Relaxed structures from a DFT study of AlH(CH3)2F adsorbed on Al/Ir-terminated IrAl(110)

They can include metastable forms and reference structures, such as a clean host or a free molecule. Learned potentials proposed many of the starting structures, and made any amorphous part.

A slab (Al33C2FH7Ir32), relaxed in rev-vdW-DF2 with the first 32 atoms held:
75
Lattice="10.4141 0 0 -3.4714 9.8185 0 0 0 25" pbc="T T F"
Ir 0.868 1.227 6
Al 3.471 1.227 6
Ir 6.075 1.227 6
Al 8.678 1.227 6
Al 0 3.682 6
Ir 2.603 3.682 6
Al 5.207 3.682 6
Ir 7.81 3.682 6
Ir -0.868 6.136 6
Al 1.736 6.136 6
Ir 4.339 6.136 6
Al 6.943 6.136 6
Al -1.736 8.591 6
Ir 0.868 8.591 6
Al 3.471 8.591 6
Ir 6.075 8.591 6
Al 0 0 8.126
Ir 2.603 0 8.126
Al 5.207 0 8.126
Ir 7.81 0 8.126
Ir -0.868 2.455 8.126
Al 1.736 2.455 8.126
Ir 4.339 2.455 8.126
Al 6.943 2.455 8.126
Al -1.736 4.909 8.126
Ir 0.868 4.909 8.126
Al 3.471 4.909 8.126
Ir 6.075 4.909 8.126
Ir -2.603 7.364 8.126
Al 0 7.364 8.126
Ir 2.603 7.364 8.126
Al 5.207 7.364 8.126
Ir 0.855 1.213 10.192
Ir 6.044 1.251 10.204
Ir 2.593 3.69 10.238
Ir 7.817 3.678 10.194
Ir -0.816 6.103 10.221
Ir 4.34 6.14 10.207
Al 6.957 6.15 10.249
Ir 0.873 8.588 10.191
Ir 6.077 8.592 10.191
Al 3.462 1.219 10.285
Al 8.664 1.221 10.258
Al 0.011 3.674 10.321
Al 5.202 3.703 10.302
Al 1.758 6.119 10.335
Al -1.737 8.575 10.256
Al 3.479 8.607 10.253
Ir 7.791 0.019 12.267
Ir 9.498 2.402 12.288
Ir 6.132 4.965 12.263
Ir -2.568 7.342 12.265
Ir 2.648 7.434 12.277
Ir -0.884 9.763 12.269
Al 1.702 2.359 12.351
Ir 4.281 2.501 12.374
Al -1.715 4.889 12.433
Al 0.031 7.361 12.413
Al 5.2 0.05 12.497
Al 6.9 2.456 12.492
Ir 0.945 4.859 12.524
Al 5.258 7.421 12.541
Al 6.92 9.767 12.549
Al 3.623 5.051 12.687
H 4.727 2.231 13.917
Al 2.024 3.923 14.573
C 0.35 5.432 14.616
H -0.339 6.294 14.619
F 3.464 4.951 14.67
H -0.212 4.649 15.154
H 1.166 5.811 15.273
H 0.766 2.208 15.996
C 1.719 2.749 16.092
H 2.525 2.002 16.157
H 1.701 3.315 17.037

A slab (Al33C2FH7Ir32), relaxed in rev-vdW-DF2 with the first 32 atoms held:
75
Lattice="10.4141 0 0 -3.4714 9.8185 0 0 0 25" pbc="T T F"
Ir 0.868 1.227 6
Al 3.471 1.227 6
Ir 6.075 1.227 6
Al 8.678 1.227 6
Al 0 3.682 6
Ir 2.603 3.682 6
Al 5.207 3.682 6
Ir 7.81 3.682 6
Ir -0.868 6.136 6
Al 1.736 6.136 6
Ir 4.339 6.136 6
Al 6.943 6.136 6
Al -1.736 8.591 6
Ir 0.868 8.591 6
Al 3.471 8.591 6
Ir 6.075 8.591 6
Al 0 0 8.126
Ir 2.603 0 8.126
Al 5.207 0 8.126
Ir 7.81 0 8.126
Ir -0.868 2.455 8.126
Al 1.736 2.455 8.126
Ir 4.339 2.455 8.126
Al 6.943 2.455 8.126
Al -1.736 4.909 8.126
Ir 0.868 4.909 8.126
Al 3.471 4.909 8.126
Ir 6.075 4.909 8.126
Ir -2.603 7.364 8.126
Al 0 7.364 8.126
Ir 2.603 7.364 8.126
Al 5.207 7.364 8.126
Ir 0.878 1.22 10.238
Ir 6.071 1.231 10.191
Ir 2.606 3.684 10.207
Ir 7.844 3.661 10.204
Ir -0.873 6.141 10.194
Ir 4.339 6.139 10.191
Al 1.743 6.155 10.249
Ir 0.818 8.629 10.221
Ir 6.065 8.575 10.192
Al 3.447 1.243 10.335
Al 8.673 1.216 10.285
Al 0.021 3.685 10.302
Al 5.219 3.695 10.253
Al 6.942 6.121 10.258
Al -1.747 8.599 10.32
Al 3.456 8.584 10.256
Ir 4.39 2.521 12.277
Ir 6.099 4.897 12.267
Ir 0.901 4.982 12.263
Ir 7.777 7.301 12.288
Ir 2.571 7.39 12.265
Ir 4.291 9.785 12.269
Al 5.194 0.029 12.413
Ir -0.805 2.415 12.374
Al -0.027 7.377 12.434
Al 6.863 9.754 12.35
Ir 2.53 0.057 12.523
Al 6.993 2.465 12.497
Al -1.72 4.869 12.492
Al 3.508 4.977 12.541
Al 5.166 7.325 12.549
Al 1.819 2.645 12.688
H 9.213 2.741 13.92
Al 1.289 0.76 14.572
H 0.844 9.154 14.619
C -0.202 9.509 14.616
F 1.775 2.461 14.67
H -0.748 8.712 15.152
H 3.347 0.584 15.276
H 7.073 8.812 16.02
C 0.281 0.081 16.089
H 9.705 0.56 16.126
H 0.799 0.298 17.036

A slab (Al33C2FH7Ir32), relaxed in rev-vdW-DF2 with the first 32 atoms held:
75
Lattice="10.4141 0 0 -3.4714 9.8185 0 0 0 25" pbc="T T F"
Ir 0.868 1.227 6
Al 3.471 1.227 6
Ir 6.075 1.227 6
Al 8.678 1.227 6
Al 0 3.682 6
Ir 2.603 3.682 6
Al 5.207 3.682 6
Ir 7.81 3.682 6
Ir -0.868 6.136 6
Al 1.736 6.136 6
Ir 4.339 6.136 6
Al 6.943 6.136 6
Al -1.736 8.591 6
Ir 0.868 8.591 6
Al 3.471 8.591 6
Ir 6.075 8.591 6
Al 0 0 8.126
Ir 2.603 0 8.126
Al 5.207 0 8.126
Ir 7.81 0 8.126
Ir -0.868 2.455 8.126
Al 1.736 2.455 8.126
Ir 4.339 2.455 8.126
Al 6.943 2.455 8.126
Al -1.736 4.909 8.126
Ir 0.868 4.909 8.126
Al 3.471 4.909 8.126
Ir 6.075 4.909 8.126
Ir -2.603 7.364 8.126
Al 0 7.364 8.126
Ir 2.603 7.364 8.126
Al 5.207 7.364 8.126
Ir 0.869 1.226 10.189
Ir 6.069 1.227 10.194
Ir 2.603 3.682 10.193
Ir 7.782 3.712 10.227
Ir 4.381 6.112 10.22
Ir -0.913 6.159 10.237
Ir 0.861 8.594 10.192
Ir 6.111 8.566 10.223
Al 3.47 1.233 10.251
Al 8.672 1.23 10.25
Al -0.009 3.69 10.271
Al 5.194 3.665 10.269
Al 1.74 6.141 10.252
Al 6.958 6.143 10.336
Al -1.733 8.597 10.291
Al 3.472 8.586 10.269
Ir 2.624 0.047 12.261
Ir 7.802 0.017 12.264
Ir 4.308 2.433 12.269
Ir 9.523 2.448 12.254
Ir 0.879 4.933 12.257
Ir 2.58 7.364 12.267
Ir 5.989 4.901 12.42
Al 0.015 7.368 12.446
Al 5.141 7.405 12.448
Al 10.391 0.053 12.455
Al 6.937 2.439 12.456
Al 1.707 2.48 12.52
Al 3.429 4.912 12.525
Ir -2.605 7.448 12.518
Al 1.744 9.815 12.534
Al -1.637 4.855 12.703
H 6.088 4.225 13.906
Al 6.975 6.009 14.49
F 8.47 4.966 14.587
H -1.475 8.789 14.603
C -2.231 7.989 14.665
H 7.321 8.432 15.187
H -1.756 7.244 15.332
H 5.207 6.934 16.094
C 6.005 6.177 16.174
H 5.518 5.223 16.429
H 6.654 6.463 17.015

A slab (Al33C2FH7Ir32), relaxed in rev-vdW-DF2 with the first 32 atoms held:
75
Lattice="10.4141 0 0 -3.4714 9.8185 0 0 0 25" pbc="T T F"
Ir 0.868 1.227 6
Al 3.471 1.227 6
Ir 6.075 1.227 6
Al 8.678 1.227 6
Al 0 3.682 6
Ir 2.603 3.682 6
Al 5.207 3.682 6
Ir 7.81 3.682 6
Ir -0.868 6.136 6
Al 1.736 6.136 6
Ir 4.339 6.136 6
Al 6.943 6.136 6
Al -1.736 8.591 6
Ir 0.868 8.591 6
Al 3.471 8.591 6
Ir 6.075 8.591 6
Al 0 0 8.126
Ir 2.603 0 8.126
Al 5.207 0 8.126
Ir 7.81 0 8.126
Ir -0.868 2.455 8.126
Al 1.736 2.455 8.126
Ir 4.339 2.455 8.126
Al 6.943 2.455 8.126
Al -1.736 4.909 8.126
Ir 0.868 4.909 8.126
Al 3.471 4.909 8.126
Ir 6.075 4.909 8.126
Ir -2.603 7.364 8.126
Al 0 7.364 8.126
Ir 2.603 7.364 8.126
Al 5.207 7.364 8.126
Ir 0.861 1.231 10.192
Ir 6.111 1.202 10.223
Ir 2.597 3.682 10.193
Ir 7.812 3.681 10.189
Ir -0.869 6.137 10.193
Ir 4.311 6.167 10.227
Ir 0.91 8.567 10.22
Ir 6.029 8.614 10.237
Al 3.472 1.223 10.269
Al 8.681 1.234 10.291
Al -0.001 3.688 10.251
Al 5.201 3.684 10.25
Al 1.723 6.12 10.269
Al 6.934 6.145 10.271
Al -1.731 8.595 10.252
Al 3.486 8.597 10.336
Ir 2.58 0 12.267
Ir -0.847 2.502 12.261
Ir 4.331 2.472 12.264
Ir 0.837 4.888 12.269
Ir 6.051 4.903 12.254
Ir -2.592 7.388 12.257
Al 0.015 0.004 12.446
Al 5.141 0.041 12.448
Ir 2.517 7.356 12.42
Ir 7.808 0.084 12.518
Al 1.744 2.451 12.534
Al 6.919 2.508 12.456
Al 3.466 4.894 12.456
Al 8.65 4.934 12.52
Al -0.043 7.367 12.525
Al 5.306 7.31 12.703
H 2.616 6.679 13.905
Al 3.503 8.463 14.49
H 8.943 1.423 14.603
F 4.997 7.42 14.586
C 8.188 0.623 14.664
H 7.327 1.065 15.189
H 5.193 9.695 15.328
H 1.76 9.417 16.106
C 2.536 8.636 16.174
H 2.023 7.693 16.419
H 3.195 8.893 17.018
